Relaxed surfaces of Ni33Ta8Te8 (P4mm)

Miller indices refer to the conventional cell with roughly a = 7.3 Å, c = 13.6 Å. A slab's termination, or an adsorbate's site, needn't be the most stable one. Unless it was free, the lattice is the bulk crystal's, which may come from another functional.

A (001) slab (33 Ni, 8 Ta and 8 Te atoms), relaxed in r2SCAN with the first 24 atoms held:
49
Lattice="7.2958 0 0 0 7.2958 0 0 0 25.8747" pbc="T T F"
Ni 0 0 10.942
Ni 3.648 0 10.941
Ni 0 3.648 10.941
Ta 1.822 1.822 11.014
Ta 5.474 1.822 11.014
Ni 3.648 3.648 10.952
Ta 1.822 5.474 11.014
Ta 5.474 5.474 11.014
Ni 1.821 0 12.82
Ni 5.475 0 12.82
Ni 0 1.821 12.82
Ni 3.648 1.821 12.82
Ni 1.821 3.648 12.82
Ni 5.475 3.648 12.82
Ni 0 5.475 12.82
Ni 3.648 5.475 12.82
Ta 0 0 14.642
Ta 3.648 0 14.642
Ta 0 3.648 14.642
Ta 3.648 3.648 14.629
Ni 1.825 1.825 14.696
Ni 5.471 1.825 14.696
Ni 1.825 5.471 14.696
Ni 5.471 5.471 14.696
Te 0 0 7.461
Te 3.648 0 7.462
Te 0 3.648 7.462
Te 3.648 3.648 7.464
Ni 1.824 0 9.197
Ni 5.472 0 9.197
Ni 0 1.824 9.197
Ni 3.648 1.824 9.199
Ni 1.824 3.648 9.199
Ni 5.472 3.648 9.199
Ni 0 5.472 9.197
Ni 3.648 5.472 9.199
Ni 1.86 0 16.424
Ni 5.436 0 16.424
Ni 0 1.86 16.424
Ni 0 5.436 16.424
Ni 3.648 1.84 16.465
Ni 1.84 3.648 16.465
Ni 5.455 3.648 16.465
Ni 3.648 5.455 16.465
Ni 0 0 18.177
Te 1.816 1.816 18.24
Te 5.479 1.816 18.24
Te 1.816 5.479 18.24
Te 5.479 5.479 18.24

A (210) slab (132 Ni, 32 Ta and 32 Te atoms), relaxed in r2SCAN with the first 74 atoms held:
196
Lattice="13.5151 0 0 0 16.3139 0 0 0 27.1448" pbc="T T F"
Ni -0.001 0.814 11.53
Ni 3.625 0.82 11.54
Ni 9.899 0.817 11.535
Ta 1.821 4.894 11.533
Te 8.163 4.894 11.533
Ni 11.636 4.894 11.533
Ni -0.001 8.974 11.535
Ni 3.625 8.969 11.525
Ni 9.899 8.971 11.53
Ta 1.821 13.051 11.533
Ni 5.604 13.051 11.533
Te 8.144 13.051 11.533
Ni 11.636 13.051 11.533
Ni -0.001 3.265 12.347
Ni 9.899 3.26 12.35
Ni 1.875 7.342 12.347
Te 5.397 7.345 12.336
Ni -0.001 11.423 12.347
Ni 9.886 11.419 12.349
Ni 1.875 15.499 12.349
Ta 11.709 15.496 12.347
Ni 3.625 3.255 12.352
Ta 11.709 7.34 12.351
Ni 3.619 11.414 12.351
Te 5.397 15.511 12.352
Ta 1.808 1.631 13.164
Te 8.171 1.631 13.164
Ni 11.646 1.631 13.164
Ni -0.001 5.711 13.167
Ni 3.619 5.707 13.159
Ni 9.886 5.709 13.163
Ta 1.821 9.788 13.164
Te 8.163 9.788 13.164
Ni 11.636 9.788 13.164
Ni -0.001 13.865 13.161
Ni 3.619 13.869 13.169
Ni 9.886 13.867 13.165
Ni 3.625 0.008 13.976
Ni 9.899 0.003 13.978
Ni 1.875 4.077 13.979
Te 5.397 4.066 13.976
Ta 11.709 4.081 13.981
Ni -0.001 8.154 13.981
Ni 3.619 8.162 13.977
Ni 9.886 8.158 13.979
Ni 1.875 12.235 13.981
Te 5.397 12.231 13.992
Ta 11.709 12.236 13.977
Ni -0.001 16.311 13.981
Ni -0.001 2.448 14.798
Ni 3.625 2.443 14.788
Ni 9.899 2.446 14.793
Ta 1.821 6.526 14.795
Ni 5.604 6.526 14.795
Te 8.144 6.526 14.795
Ni 11.636 6.526 14.795
Ni -0.001 10.603 14.793
Ni 3.625 10.608 14.803
Ni 9.899 10.605 14.798
Ta 1.821 14.683 14.795
Te 8.163 14.683 14.795
Ni 11.636 14.683 14.795
Ni 1.875 0.816 15.61
Te 5.397 0.82 15.599
Ta 11.709 0.815 15.614
Ni -0.001 4.897 15.61
Ni 3.619 4.889 15.614
Ni 9.886 4.893 15.612
Ni 1.875 8.974 15.611
Te 5.397 8.985 15.615
Ta 11.709 8.97 15.61
Ni 3.625 13.043 15.615
Ni 9.899 13.048 15.612
Ni -0.001 13.054 15.61
Te 3.41 10.412 6.481
Te 3.81 2.381 6.648
Ni 11.867 14.672 6.803
Te 10.01 12.843 7.21
Ni 1.771 0.902 7.54
Ni 3.362 4.769 7.478
Ni 10.203 4.933 7.474
Ni 1.54 9.001 7.499
Ni 3.241 12.921 7.454
Ta 11.871 0.76 7.606
Ta 12.088 8.978 7.576
Ni 0.101 13.205 7.607
Ni 13.458 4.978 7.651
Te 8.253 3.383 7.916
Ni 3.206 7.26 8.107
Ni 10.275 7.373 8.063
Ni 11.907 11.427 8.229
Ni 3.283 15.4 8.174
Ni 10.057 15.46 8.2
Ni 11.82 3.221 8.256
Ni 5.627 3.461 8.296
Ta 1.599 11.391 8.332
Ni 0.086 15.583 8.334
Ta 1.658 3.256 8.357
Ni 0.024 7.324 8.426
Te 5.209 5.932 8.716
Te 5.169 13.935 8.774
Ni 9.938 1.66 8.9
Ni 10.168 9.83 8.884
Ni 3.519 9.76 8.998
Ni 3.621 1.61 9.063
Ni 1.764 5.677 9.101
Ni 1.762 13.863 9.147
Ta 11.827 13.916 9.134
Ni 13.51 1.621 9.193
Ta 11.717 5.684 9.159
Ni 13.495 9.805 9.273
Te 8.399 8.248 9.476
Te 8.264 16.297 9.681
Ni 9.843 4.062 9.829
Ni 9.954 12.259 9.8
Ta 1.857 0.007 9.923
Ni 11.628 0.028 9.919
Ni 3.59 4.099 9.877
Ta 1.833 8.139 9.914
Ni 11.678 8.149 9.922
Ni 3.568 12.23 9.851
Ni 13.488 4.048 10.021
Ni 13.498 12.238 10.044
Te 5.393 2.444 10.586
Te 5.327 10.574 10.568
Ni 1.888 2.46 10.742
Ta 11.648 2.458 10.682
Ni 3.633 6.519 10.678
Ni 9.887 6.551 10.693
Ni 1.88 10.61 10.748
Ta 11.656 10.626 10.719
Ni 3.64 14.672 10.692
Ni 9.895 14.674 10.721
Ni 0.005 6.517 10.809
Ni 0.014 14.707 10.79
Ni 13.507 7.325 16.346
Ta 1.871 3.244 16.441
Ni 11.626 3.246 16.407
Ni 3.622 7.339 16.421
Ta 1.852 11.411 16.433
Ni 11.643 11.421 16.407
Ni 3.643 15.465 16.388
Ni 13.509 15.498 16.356
Ni 9.895 7.351 16.482
Ni 9.846 15.522 16.474
Te 8.241 3.307 16.571
Te 8.272 11.425 16.608
Ni 0.033 1.638 17.119
Ni 0.027 9.815 17.111
Ni 1.844 5.718 17.206
Ta 11.688 5.692 17.236
Ni 1.872 13.884 17.199
Ta 11.674 13.89 17.239
Ni 3.658 1.613 17.286
Ni 9.924 1.615 17.297
Ni 3.585 9.78 17.319
Ni 9.996 9.783 17.357
Te 5.299 5.656 17.475
Te 5.362 13.687 17.494
Ni 0.047 4.061 17.933
Ni 0.057 12.292 17.943
Ta 1.715 8.137 18.001
Ni 11.8 8.187 17.988
Ni 5.599 16.181 17.964
Ta 1.777 16.301 17.981
Ni 11.737 16.311 18.019
Ni 3.49 4.081 18.14
Ni 9.984 4.099 18.174
Ni 3.466 12.214 18.157
Ni 9.988 12.272 18.175
Te 8.195 16.253 18.403
Te 8.536 7.991 18.54
Ta 11.9 2.44 18.809
Ni 13.454 6.471 18.792
Ta 11.963 10.689 18.831
Ni 13.507 14.675 18.773
Ni 1.806 2.428 18.879
Ni 3.461 6.538 18.905
Ni 1.661 10.624 18.902
Ni 3.551 14.669 18.863
Ni 10.128 14.773 18.931
Ni 10.471 6.613 19.121
Ni 13.505 0.708 19.487
Ta 1.63 4.949 19.527
Ni 13.439 8.849 19.547
Ta 1.665 13.167 19.543
Ni 11.869 13.097 19.623
Ni 10.2 0.92 19.662
Ni 11.944 4.774 19.681
Te 3.909 0.836 19.756
Ni 10.427 9.108 19.776
Te 3.529 9.185 19.923
Ni 1.679 7.36 20.324
Ni 1.787 15.57 20.288
Te 10.051 3.375 20.662
Te 10.101 11.596 20.686

A (110) slab (66 Ni, 16 Ta and 16 Te atoms), relaxed in r2SCAN with the first 36 atoms held:
98
Lattice="10.3178 0 0 0 13.5151 0 0 0 25.244" pbc="T T F"
Ni 1.288 -0.001 11.33
Ni 3.867 -0.001 11.334
Ni 6.451 -0.001 11.334
Ni 9.03 -0.001 11.33
Ni 1.294 3.619 11.336
Ni 3.875 3.625 11.326
Ni 6.443 3.625 11.326
Ni 9.024 3.619 11.336
Ni 1.291 9.886 11.333
Ni 3.871 9.899 11.33
Ni 6.446 9.899 11.33
Ni 9.027 9.886 11.333
Ta 2.579 1.821 12.622
Ta 7.738 1.821 12.622
Ni 0 1.875 12.623
Ni 5.159 1.875 12.621
Te 0 5.397 12.635
Te 5.159 5.397 12.609
Te 2.579 8.163 12.622
Te 7.738 8.163 12.622
Ni 2.579 11.636 12.622
Ni 7.738 11.636 12.622
Ta 0 11.709 12.619
Ta 5.159 11.709 12.625
Ni 1.292 -0.001 13.91
Ni 3.871 -0.001 13.914
Ni 6.446 -0.001 13.914
Ni 9.026 -0.001 13.91
Ni 1.284 3.625 13.918
Ni 3.865 3.619 13.908
Ni 6.453 3.619 13.908
Ni 9.034 3.625 13.918
Ni 1.288 9.899 13.914
Ni 3.868 9.886 13.911
Ni 6.45 9.886 13.911
Ni 9.03 9.899 13.914
Te 0 3.599 6.528
Ni 1.369 2.212 7.988
Ni 8.949 2.212 7.988
Ni 3.932 2.28 8.004
Ni 6.386 2.28 8.004
Ni 1.35 11.245 8.015
Ni 8.968 11.245 8.015
Ni 3.781 11.276 8.01
Ni 6.537 11.276 8.01
Ni 1.312 13.477 8.835
Ni 9.006 13.477 8.835
Ni 3.858 0.013 8.857
Ni 6.46 0.013 8.857
Ni 0 4.078 9.078
Te 0 9.394 9.112
Te 5.159 9.444 9.083
Te 2.632 4.181 9.151
Te 7.686 4.181 9.151
Ta 0 1.78 10.043
Ta 5.159 1.839 10.035
Ni 2.587 1.77 10.083
Ni 7.731 1.77 10.083
Ni 0 11.739 10.087
Ta 2.582 11.678 10.056
Ta 7.736 11.678 10.056
Ni 5.159 11.778 10.082
Ta 0 1.857 15.204
Ni 2.591 1.877 15.194
Ta 5.159 1.852 15.178
Ni 7.727 1.877 15.194
Ni 5.159 5.565 15.19
Ni 5.159 11.578 15.187
Ni 0 11.657 15.244
Ta 2.577 11.666 15.159
Ta 7.741 11.666 15.159
Te 2.557 5.324 15.477
Te 7.76 5.324 15.477
Te 5.159 8.183 15.461
Te 0 9.138 16.006
Ni 3.912 13.492 16.297
Ni 6.406 13.492 16.297
Ni 1.35 0.016 16.378
Ni 8.968 0.016 16.378
Ni 3.93 3.566 16.518
Ni 6.388 3.566 16.518
Ni 3.73 9.962 16.543
Ni 6.588 9.962 16.543
Ni 1.323 3.435 16.63
Ni 8.995 3.435 16.63
Ni 1.308 10.896 17.263
Ni 9.01 10.896 17.263
Ni 0 1.71 17.719
Ta 2.763 1.661 17.695
Ta 7.555 1.661 17.695
Ta 5.159 11.677 17.699
Ni 2.717 12.695 18.195
Ni 7.601 12.695 18.195
Ta 0 12.784 18.192
Ni 5.159 0.534 18.306
Te 5.159 3.068 18.755
Te 3.038 10.305 19.016
Te 7.279 10.305 19.016

A (212) slab (132 Ni, 32 Ta and 32 Te atoms), relaxed in r2SCAN with the first 86 atoms held:
196
Lattice="15.3586 0 0 -3.4657 15.9415 0 0 0 28.3557" pbc="T T F"
Te 3.718 0.808 11.857
Ni 5.234 2.806 11.872
Ni 6.774 4.812 11.898
Te 1.992 8.781 11.861
Ni 3.512 10.778 11.879
Ni 5.04 12.782 11.898
Ta 11.751 0.885 12.032
Ni 8.426 6.838 11.981
Ta 10.03 8.858 12.038
Ni 6.693 14.809 11.981
Ni 13.35 2.894 12.091
Ni 11.612 10.867 12.087
Ni -2 12.921 12.213
Ni 4.367 5.124 12.608
Ni 2.635 13.094 12.605
Ni 9.291 1.187 12.717
Ta 5.972 7.139 12.663
Ni 7.561 9.155 12.712
Ta 4.237 15.111 12.666
Ni 10.944 3.213 12.795
Ni 12.481 5.215 12.815
Te -1.311 7.232 12.847
Ni 9.21 11.184 12.797
Ni 10.742 13.19 12.824
Te -3.053 15.209 12.862
Te 1.985 5.44 13.326
Ni 3.512 7.444 13.345
Te 0.235 13.407 13.318
Ni 1.768 15.411 13.341
Ni 6.773 1.473 13.367
Ni 8.426 3.504 13.448
Ni 5.049 9.445 13.371
Ni 6.693 11.475 13.448
Ta 10.03 5.52 13.507
Ta 8.297 13.49 13.507
Ni 11.612 7.538 13.552
Ni 9.884 15.513 13.553
Ni 4.377 1.788 14.083
Ta 5.972 3.803 14.131
Ni 2.647 9.756 14.078
Ta 4.237 11.776 14.134
Ni 7.561 5.816 14.181
Ni 5.826 13.789 14.186
Ni 12.488 1.876 14.284
Te 14.047 3.876 14.323
Ni 9.21 7.847 14.265
Ni 10.747 9.853 14.298
Te 12.305 11.853 14.338
Ni 7.478 15.817 14.264
Te 1.992 2.103 14.799
Ni 3.512 4.1 14.817
Ni 5.04 6.104 14.836
Te 0.252 10.072 14.796
Ni 1.768 12.07 14.811
Ni 3.308 14.075 14.836
Ni 8.426 0.16 14.92
Ni 6.693 8.131 14.92
Ta 10.03 2.18 14.976
Ni 11.612 4.189 15.026
Ta 8.285 10.149 14.97
Ni 9.884 12.158 15.029
Ni 13.358 6.243 15.152
Ni 2.635 6.416 15.544
Ni 0.901 14.387 15.546
Ta 5.972 0.461 15.602
Ta 4.237 8.433 15.605
Ni 7.561 2.477 15.651
Ni 9.21 4.506 15.735
Ni 5.826 10.45 15.655
Ni 7.478 12.476 15.734
Te 14.047 0.554 15.785
Ni 10.742 6.512 15.763
Te 12.305 8.531 15.8
Ni 9.015 14.478 15.753
Ni 3.512 0.766 16.283
Ni 5.049 2.767 16.31
Te 0.235 6.729 16.256
Ni 1.768 8.733 16.279
Ni 3.308 10.736 16.305
Te -1.481 14.704 16.265
Ni 6.693 4.797 16.386
Ta 8.297 6.812 16.445
Ni 4.961 12.768 16.386
Ta 6.564 14.783 16.445
Ni 11.612 0.86 16.49
Ni 9.884 8.835 16.492
Te 7.162 4.719 7.348
Te 1.409 1.678 7.801
Ni 6.401 7.169 8.226
Ni 11.467 3.711 8.286
Ni 5.207 15.502 8.293
Ta 7.906 9.198 8.449
Ta 10.088 1.631 8.464
Ni 9.27 11.315 8.465
Ni 10.813 13.316 8.506
Te 2.715 15.671 8.49
Te 3.977 7.609 8.68
Ni -2.99 15.54 8.752
Ni 7.512 1.749 8.851
Ni 5.514 9.5 8.873
Ni 14.663 1.711 9.031
Ni 8.908 3.721 8.982
Ni 6.916 11.465 9.007
Ni 8.417 13.478 9.131
Ni 10.287 5.745 9.159
Te -0.071 5.774 9.232
Ta 9.922 15.527 9.188
Ni 1.323 3.677 9.333
Ni 13.813 3.843 9.57
Ni 6.262 3.869 9.596
Ni 4.519 11.721 9.594
Te -1.489 13.8 9.611
Ni 12.376 1.887 9.702
Ta 7.852 5.905 9.773
Ni 12.339 11.93 9.83
Ta 6.013 13.685 9.764
Ni 7.466 15.753 9.783
Ni 9.34 7.896 9.865
Ni 10.864 9.881 9.901
Te 3.793 4.116 10.214
Te 2.153 12.135 10.247
Ni 3.62 14.146 10.312
Ni 5.299 6.163 10.377
Ni 8.569 0.22 10.53
Ni 6.864 8.142 10.468
Ta 11.663 4.249 10.604
Ni 13.275 6.188 10.63
Ni 8.419 10.175 10.603
Ta 10.014 12.196 10.587
Ni 10.081 2.236 10.692
Ni 11.57 14.24 10.66
Te -1.5 10.436 10.94
Ni 6.139 0.494 11.045
Ni 4.407 8.46 11.089
Ta 7.665 2.523 11.194
Te 0.267 2.609 11.231
Ta 5.972 10.483 11.151
Ni 14.177 0.588 11.333
Ni 10.904 6.582 11.318
Ni 12.426 8.482 11.345
Ni 7.55 12.476 11.333
Ni 9.251 4.524 11.369
Ni 9.157 14.528 11.351
Ni 2.654 3.095 17.001
Ni 5.837 7.116 17.025
Ni 0.962 11.065 17.023
Ta 4.233 5.076 17.059
Ta 2.483 13.091 17.061
Ni 4.101 15.125 17.081
Ni 9.198 1.166 17.166
Ni 7.465 9.128 17.169
Ni 10.736 3.173 17.256
Ni 9.008 11.124 17.267
Te 12.181 5.209 17.381
Te 10.495 13.175 17.368
Ni 4.995 9.414 17.745
Ni 6.676 1.502 17.805
Ni 1.855 5.498 17.772
Ni 3.434 7.41 17.798
Ni 0.142 13.439 17.788
Ni 1.64 15.419 17.822
Ta 8.269 3.507 17.922
Ta 6.589 11.434 17.926
Ni 9.761 5.501 17.994
Ni 8.099 13.487 18.083
Ni 10 15.609 18.07
Ni 1.12 7.762 18.404
Ni 4.136 11.707 18.397
Ni -0.8 15.724 18.405
Ta 4.23 1.813 18.464
Ni 5.823 3.763 18.524
Ta 2.614 9.741 18.497
Ni 7.386 5.768 18.61
Ni 5.669 13.738 18.558
Ni 8.829 7.705 18.718
Ni 7.134 15.745 18.791
Te 12.191 1.79 18.881
Te 10.284 9.668 18.931
Ni 1.823 2.068 19.038
Ni 0.341 9.999 19.048
Ta 8.152 0.248 19.237
Ni 3.421 4.059 19.166
Ni 5.044 5.957 19.174
Ta 6.424 8.038 19.211
Ni 3.386 14.082 19.249
Te 0.367 0.121 19.314
Ni 9.745 2.101 19.323
Ni 1.866 12.065 19.305
Ni 7.896 10.027 19.513
Te 1.045 4.289 19.741
Te -0.519 12.195 19.807
Ni 5.517 10.301 19.912
Ni 6.863 12.236 20.277
Ta 4.423 12.39 20.577
Te 8.166 14.292 20.623
Ni 5.677 14.482 20.754

A (211) slab (132 Ni, 32 Ta and 32 Te atoms), relaxed in r2SCAN with the first 98 atoms held:
196
Lattice="15.3586 0 0 6.9315 14.7682 0 0 0 29.7153" pbc="T T F"
Ni 10.239 0.601 11.824
Ni 13.705 7.985 11.824
Ni 16.142 4.137 11.911
Ni 19.607 11.522 11.913
Ni 11.298 7.311 12.207
Ni 14.774 14.688 12.21
Ni 13.625 3.518 12.267
Ni 4.054 7.114 12.318
Ni 17.091 10.9 12.262
Ni 7.526 14.498 12.319
Ta 11.169 2.867 12.636
Te 8.916 6.628 12.595
Ta 14.634 10.249 12.633
Te 12.389 14.009 12.596
Te 3.878 2.671 12.734
Ta 16.961 6.456 12.692
Ta 20.427 13.84 12.692
Te 7.344 10.065 12.75
Ni 8.7 2.224 12.998
Ni 12.165 9.609 13
Ni 1.457 2.015 13.108
Ni 14.493 5.816 13.056
Ni 4.923 9.408 13.123
Ni 17.958 13.2 13.056
Ni 11.972 5.194 13.409
Ni 15.447 12.574 13.412
Ni 14.41 1.347 13.496
Ni 17.875 8.732 13.498
Ni 4.931 4.894 13.58
Ni 9.567 4.522 13.791
Ni 15.358 8.109 13.848
Ni 13.044 11.902 13.793
Ni 11.892 0.727 13.853
Ni 2.315 4.314 13.909
Ni 5.785 11.693 13.912
Ta 9.438 0.079 14.22
Te 7.167 3.845 14.176
Ta 12.903 7.461 14.217
Te 10.649 11.221 14.18
Ta 15.228 3.665 14.278
Te 5.62 7.288 14.328
Ta 18.682 11.055 14.275
Te 9.086 14.663 14.312
Ni 12.757 3.02 14.644
Ni 10.443 6.814 14.59
Ni 16.223 10.404 14.644
Ni 13.909 14.195 14.585
Ni 3.185 6.618 14.705
Ni 6.65 13.996 14.695
Ni 10.24 2.403 14.995
Ni 13.705 9.787 14.995
Ni 16.142 5.94 15.084
Ni 19.607 13.323 15.083
Ni 7.833 1.729 15.378
Ni 13.625 5.318 15.434
Ni 11.308 9.106 15.382
Ni 17.091 12.705 15.439
Ni 15.947 1.532 15.49
Ni 19.419 8.916 15.49
Te 5.451 1.046 15.766
Ta 11.169 4.667 15.804
Te 8.923 8.427 15.768
Ta 14.634 12.053 15.808
Ta 13.496 0.874 15.864
Te 3.878 4.483 15.922
Ta 16.961 8.259 15.864
Te 7.344 11.858 15.906
Ni 11.027 0.234 16.228
Ni 8.7 4.027 16.172
Ni 14.493 7.618 16.228
Ni 12.165 11.41 16.169
Ni 16.816 3.826 16.294
Ni 20.281 11.201 16.28
Ni 11.981 6.992 16.583
Ni 15.438 14.38 16.581
Ni 14.41 3.15 16.67
Ni 17.875 10.533 16.668
Ni 8.397 14.08 16.751
Ni 11.892 2.527 17.019
Ni 9.578 6.32 16.965
Ni 15.358 9.914 17.025
Ni 13.033 13.708 16.963
Ni 17.678 6.112 17.084
Ni 21.14 13.5 17.081
Te 10.632 13.031 17.348
Ta 9.438 1.879 17.389
Ta 15.217 5.473 17.446
Te 7.184 5.639 17.352
Ta 12.903 9.265 17.392
Ta 18.694 12.852 17.45
Te 2.154 1.706 17.5
Te 5.62 9.081 17.484
Ni 6.978 1.232 17.762
Ni 12.757 4.823 17.816
Ni 10.443 8.613 17.757
Ni 16.223 12.206 17.816
Ni 15.077 1.036 17.876
Ni 18.543 8.414 17.866
Te 13.071 8.1 7.225
Ni 15.591 8.784 7.311
Te 5.656 8.297 7.701
Te 8.732 11.186 7.965
Ta 16.472 11.037 8.062
Te 10.534 3.398 8.164
Ni 12.993 3.893 8.242
Ni 14.067 10.458 8.217
Ni 16.392 6.775 8.537
Ni 6.51 10.443 8.506
Ni 13.885 6.146 8.698
Ni 19.456 9.83 8.788
Ni 17.321 13.43 8.784
Ni 14.989 12.787 8.904
Ni 3.674 5.539 9.147
Ni 11.43 5.584 9.13
Ni 17.131 9.058 9.224
Te 12.599 12.211 9.155
Ni 7.321 12.783 9.179
Ni 13.649 1.845 9.262
Ta 11.306 0.918 9.529
Ta 14.715 8.396 9.538
Ta 16.853 4.592 9.594
Ta 20.333 12.048 9.575
Ni 8.873 0.313 9.707
Ni 12.228 7.798 9.751
Ni 1.155 0.331 9.862
Ni 4.76 7.646 9.89
Ni 14.522 4.049 9.972
Ni 17.943 11.365 9.958
Ni 21.15 14.373 10.25
Ni 12.017 3.354 10.346
Ni 15.466 10.738 10.279
Ni 17.784 6.987 10.415
Ni 8.449 10.655 10.419
Ni 9.69 2.66 10.528
Ni 13.041 10.115 10.608
Ni 2.222 2.492 10.729
Ni 5.771 9.931 10.741
Te 7.345 1.976 10.794
Ni 15.369 6.28 10.78
Ni 18.792 13.638 10.766
Te 5.52 5.508 10.923
Te 10.638 9.383 10.868
Te 9.101 13.1 10.927
Ta 12.892 5.671 11.017
Ta 16.341 13.054 11.015
Ta 15.208 1.875 11.125
Ta 18.723 9.261 11.145
Ni 10.458 4.986 11.418
Ni 13.904 12.395 11.374
Ni 12.723 1.185 11.545
Ni 3.172 4.762 11.47
Ni 6.633 12.237 11.495
Ni 16.221 8.603 11.565
Ni 13.76 11.601 18.142
Ni 12.646 0.383 18.22
Ni 10.239 4.191 18.204
Ni 16.137 7.76 18.232
Ni 7.926 3.49 18.506
Ni 13.606 7.14 18.506
Ni 17.099 14.471 18.497
Ni 19.422 10.725 18.588
Ni 11.369 10.953 18.578
Ni 15.91 3.394 18.675
Ta 11.133 6.465 18.937
Ta 13.53 2.724 19.016
Ta 16.99 10.024 19.003
Ta 14.753 13.823 19.035
Ni 11.063 2.019 19.325
Ni 8.682 5.878 19.269
Te 3.75 6.299 19.295
Ni 14.485 9.406 19.255
Ni 12.357 13.233 19.33
Te 7.176 13.716 19.296
Ni 16.673 5.682 19.476
Ni 20.137 13.006 19.532
Ni 8.686 1.36 19.682
Ni 12.044 8.766 19.748
Ni 14.362 4.99 19.8
Ni 5.007 8.506 19.839
Ni 17.782 12.375 19.888
Ni 11.91 4.293 20.031
Ni 9.608 8.091 20.018
Ni 15.402 11.628 20.088
Ni 13.914 0.56 20.189
Te 6.187 0.963 20.21
Ni 17.609 7.994 20.329
Ta 13.044 11.081 20.437
Ta 18.482 14.683 20.381
Ta 15.137 7.357 20.518
Te 7.272 7.46 20.56
Ni 12.775 6.53 20.75
Te 10.34 10.325 20.831
Te 19.591 10.855 21.044
Ni 17.153 10.336 21.362
Ni 14.865 9.747 21.536
Te 16.558 8.24 22.732

A (100) slab (66 Ni, 16 Ta and 16 Te atoms), relaxed in r2SCAN with the first 49 atoms held:
98
Lattice="7.2958 0 0 0 13.5151 0 0 0 27.6769" pbc="T T F"
Ni 1.821 -0.001 11.098
Ni 5.475 -0.001 11.098
Ta 0 1.821 11.098
Ta 3.648 1.821 11.098
Ni 1.83 3.619 11.098
Ni 5.466 3.619 11.098
Ni 0 5.604 11.098
Te 0 8.144 11.098
Te 3.648 8.163 11.098
Ni 1.825 9.886 11.098
Ni 5.471 9.886 11.098
Ni 0 11.636 11.098
Ni 3.648 11.636 11.098
Ni 0 -0.001 12.919
Ni 3.648 -0.001 12.919
Ni 1.825 1.875 12.923
Ni 5.471 1.875 12.923
Ni 0 3.619 12.928
Ni 3.648 3.625 12.93
Te 1.833 5.397 12.931
Te 5.463 5.397 12.931
Ni 0 9.886 12.923
Ni 3.648 9.899 12.925
Ta 1.822 11.709 12.92
Ta 5.474 11.709 12.92
Ni 1.821 -0.001 14.746
Ni 5.475 -0.001 14.746
Ta 0 1.821 14.746
Ta 3.648 1.808 14.746
Ni 1.833 3.625 14.746
Ni 5.463 3.625 14.746
Te 0 8.163 14.746
Te 3.648 8.171 14.746
Ni 1.827 9.899 14.746
Ni 5.469 9.899 14.746
Ni 0 11.636 14.746
Ni 3.648 11.646 14.746
Ni 0 -0.001 16.573
Ni 3.648 -0.001 16.573
Ni 1.825 1.875 16.569
Ni 5.471 1.875 16.569
Ni 0 3.619 16.564
Ni 3.648 3.625 16.561
Te 1.833 5.397 16.56
Te 5.463 5.397 16.56
Ni 0 9.886 16.568
Ni 3.648 9.899 16.567
Ta 1.822 11.709 16.572
Ta 5.474 11.709 16.572
Te 3.648 10.215 5.73
Te 0 8.666 7.017
Ta 3.648 1.648 7.52
Ta 0 1.695 7.504
Ni 1.842 3.341 7.451
Ni 5.454 3.341 7.451
Ni 1.938 10.029 7.453
Ni 5.357 10.029 7.453
Ni 0 11.721 7.542
Ni 3.648 11.887 7.488
Ni 1.791 0.042 7.624
Ni 5.505 0.042 7.624
Te 1.814 5.309 9.067
Te 5.481 5.309 9.067
Ni 0 3.563 9.207
Ni 3.648 3.572 9.216
Ni 0 9.842 9.231
Ni 1.824 1.829 9.311
Ni 5.472 1.829 9.311
Ni 3.648 9.927 9.263
Ta 1.817 11.689 9.264
Ta 5.479 11.689 9.264
Ni 0 0.028 9.354
Ni 3.648 0.017 9.361
Ni 1.82 13.501 18.301
Ni 5.475 13.501 18.301
Ta 3.648 1.846 18.391
Ta 0 1.855 18.375
Ni 1.812 3.635 18.409
Ni 5.484 3.635 18.409
Ni 0 11.706 18.371
Ni 3.648 11.693 18.357
Ni 0 5.563 18.523
Ni 1.81 9.976 18.487
Ni 5.486 9.976 18.487
Te 0 8.19 18.622
Te 3.648 8.321 18.704
Ni 0 0.08 20.047
Ni 3.648 13.471 20.033
Ni 1.89 1.735 20.158
Ni 5.406 1.735 20.158
Ni 3.648 3.541 20.17
Ni 0 10.174 20.236
Ta 1.764 11.911 20.193
Ta 5.532 11.911 20.193
Ni 3.648 10.296 20.274
Ni 0 3.245 20.378
Te 1.713 4.986 20.551
Te 5.583 4.986 20.551
